Relaxed surfaces of LiCo3O6 (C2/m)

Miller indices refer to the conventional cell with roughly a = 4.8 Å, b = 8.4 Å, c = 5.0 Å, beta = 108.8°. A slab's termination, or an adsorbate's site, needn't be the most stable one. Unless it was free, the lattice is the bulk crystal's, which may come from another functional.

A (001) slab with O added as an adsorbate (12 Co, 4 Li and 25 O atoms, net moment 8 μB), relaxed in RPBE with the first 27 atoms held:
41
Lattice="4.902 0 0 -0.0323 8.5091 0 0 0 24.2761" pbc="T T F"
Li 0.386 7.805 6.23
O 4.478 6.415 7.33
O 1.984 7.801 7.348
O 4.501 0.676 7.358
O 2.022 2.117 7.375
O 4.461 3.544 7.355
O 2.011 4.967 7.384
Co 3.656 2.136 8.297
Co 1.186 3.533 8.297
Co 3.662 4.965 8.293
Co 1.233 0.719 8.365
Co 1.196 6.371 8.355
Co 3.627 7.789 8.361
O 2.885 0.713 9.319
O 0.37 2.104 9.304
O 2.837 3.57 9.264
O 0.409 4.954 9.297
O 2.817 6.344 9.313
O 0.346 7.816 9.308
Li 4.381 0.821 10.899
Li 2.085 4.936 10.878
O 1.155 0.803 12.479
O 3.629 2.186 12.512
O 1.194 3.653 12.472
O 3.581 5.043 12.457
O 1.186 6.45 12.468
O 3.616 7.922 12.463
Co 0.296 4.993 13.42
Co 2.778 6.442 13.4
Co 2.837 0.806 13.466
Co 0.384 2.233 13.452
Co 2.801 3.609 13.476
Co 0.386 7.956 13.496
O 4.476 0.871 14.389
O 2.006 2.208 14.418
O 4.446 3.586 14.394
O 1.904 5.053 14.408
O 2.065 7.897 14.421
O 4.139 5.999 14.708
O 4.827 7.111 15.193
Li 1.726 6.502 15.725

A (001) slab with O added as an adsorbate (12 Co, 4 Li and 25 O atoms, net moment 8 μB), relaxed in RPBE with the first 27 atoms held:
41
Lattice="4.902 0 0 -0.0323 8.5091 0 0 0 24.2761" pbc="T T F"
Li 0.386 7.805 6.23
O 4.478 6.415 7.33
O 1.984 7.801 7.348
O 4.501 0.676 7.358
O 2.022 2.117 7.375
O 4.461 3.544 7.355
O 2.011 4.967 7.384
Co 3.656 2.136 8.297
Co 1.186 3.533 8.297
Co 3.662 4.965 8.293
Co 1.233 0.719 8.365
Co 1.196 6.371 8.355
Co 3.627 7.789 8.361
O 2.885 0.713 9.319
O 0.37 2.104 9.304
O 2.837 3.57 9.264
O 0.409 4.954 9.297
O 2.817 6.344 9.313
O 0.346 7.816 9.308
Li 4.381 0.821 10.899
Li 2.085 4.936 10.878
O 1.155 0.803 12.479
O 3.629 2.186 12.512
O 1.194 3.653 12.472
O 3.581 5.043 12.457
O 1.186 6.45 12.468
O 3.616 7.922 12.463
Co 0.342 5.024 13.414
Co 2.779 6.477 13.411
Co 0.346 7.908 13.423
Co 2.809 0.795 13.487
Co 0.384 2.222 13.48
Co 2.813 3.619 13.483
O 4.463 0.792 14.388
O 2.01 2.212 14.423
O 4.451 3.636 14.393
O 1.964 5.082 14.412
O 1.956 7.851 14.437
O 4.422 6.466 14.464
Li 1.613 6.466 15.876
O 4.476 6.46 15.855

A (001) slab with Cl added as an adsorbate (1 Cl, 12 Co, 4 Li and 24 O atoms, net moment 8.9 μB), relaxed in RPBE with the first 27 atoms held:
41
Lattice="4.902 0 0 -0.0323 8.5091 0 0 0 24.2761" pbc="T T F"
Li 0.386 7.805 6.23
O 4.478 6.415 7.33
O 1.984 7.801 7.348
O 4.501 0.676 7.358
O 2.022 2.117 7.375
O 4.461 3.544 7.355
O 2.011 4.967 7.384
Co 3.656 2.136 8.297
Co 1.186 3.533 8.297
Co 3.662 4.965 8.293
Co 1.233 0.719 8.365
Co 1.196 6.371 8.355
Co 3.627 7.789 8.361
O 2.885 0.713 9.319
O 0.37 2.104 9.304
O 2.837 3.57 9.264
O 0.409 4.954 9.297
O 2.817 6.344 9.313
O 0.346 7.816 9.308
Li 4.381 0.821 10.899
Li 2.085 4.936 10.878
O 1.155 0.803 12.479
O 3.629 2.186 12.512
O 1.194 3.653 12.472
O 3.581 5.043 12.457
O 1.186 6.45 12.468
O 3.616 7.922 12.463
Co 2.796 6.477 13.449
Co 0.342 7.881 13.448
Co 2.802 0.787 13.48
Co 0.371 2.222 13.48
Co 2.81 3.628 13.483
Co 0.344 5.05 13.453
O 4.451 0.789 14.378
O 1.999 2.21 14.409
O 4.446 3.638 14.395
O 1.983 5.061 14.378
O 4.427 6.468 14.36
O 1.964 7.872 14.46
Li 1.927 7.766 16.55
Cl 4.372 7.72 17.184

A (001) slab (12 Co, 4 Li and 24 O atoms, net moment 8 μB), relaxed in RPBE with the first 27 atoms held:
40
Lattice="4.902 0 0 -0.0323 8.5091 0 0 0 24.2761" pbc="T T F"
Li 0.386 7.805 6.23
O 4.478 6.415 7.33
O 1.984 7.801 7.348
O 4.501 0.676 7.358
O 2.022 2.117 7.375
O 4.461 3.544 7.355
O 2.011 4.967 7.384
Co 3.656 2.136 8.297
Co 1.186 3.533 8.297
Co 3.662 4.965 8.293
Co 1.233 0.719 8.365
Co 1.196 6.371 8.355
Co 3.627 7.789 8.361
O 2.885 0.713 9.319
O 0.37 2.104 9.304
O 2.837 3.57 9.264
O 0.409 4.954 9.297
O 2.817 6.344 9.313
O 0.346 7.816 9.308
Li 4.381 0.821 10.899
Li 2.085 4.936 10.878
O 1.155 0.803 12.479
O 3.629 2.186 12.512
O 1.194 3.653 12.472
O 3.581 5.043 12.457
O 1.186 6.45 12.468
O 3.616 7.922 12.463
Co 0.331 5.039 13.413
Co 2.807 6.477 13.416
Co 0.335 7.895 13.422
Co 2.805 0.792 13.483
Co 0.378 2.223 13.48
Co 2.811 3.62 13.479
O 4.455 0.79 14.393
O 2.006 2.213 14.422
O 4.445 3.64 14.401
O 1.965 5.081 14.419
O 4.451 6.466 14.43
O 1.955 7.851 14.446
Li 1.15 6.461 15.548
